Relaxed surfaces of CsNi2P2 (I4/mmm)

Miller indices refer to the conventional cell with roughly a = 3.8 Å, c = 14.0 Å. A slab's termination, or an adsorbate's site, needn't be the most stable one. Unless it was free, the lattice is the bulk crystal's, which may come from another functional.

A (001) slab (4 Cs, 8 Ni and 8 P atoms), relaxed in r2SCAN:
20
Lattice="5.4976 0 0 0 5.4976 0 0 0 30.2474" pbc="T T F"
Cs 0 0 8.491
P 2.749 0 10.609
P 0 2.749 10.609
Ni 1.379 1.379 11.66
Ni 4.119 1.379 11.66
Ni 1.379 4.119 11.66
Ni 4.119 4.119 11.66
P 0 0 12.691
P 2.749 2.749 12.718
Cs 2.749 0 15.124
Cs 0 2.749 15.124
P 0 0 17.53
P 2.749 2.749 17.556
Ni 1.37 1.37 18.588
Ni 4.128 1.37 18.588
Ni 1.37 4.128 18.588
Ni 4.128 4.128 18.588
P 2.749 0 19.638
P 0 2.749 19.638
Cs 2.749 2.749 21.756

A (001) slab (2 Cs, 4 Ni and 4 P atoms), relaxed in r2SCAN with the first 4 atoms held:
10
Lattice="3.8874 0 0 0 3.8874 0 0 0 27.8295" pbc="T T F"
Ni 1.944 0 11.657
Ni 0 1.944 11.657
P 0 0 12.706
Cs 1.944 1.944 15.124
Cs 0 0 8.506
P 1.944 1.944 10.583
P 0 0 17.53
Ni 1.944 0 18.593
Ni 0 1.944 18.593
P 1.944 1.944 19.613
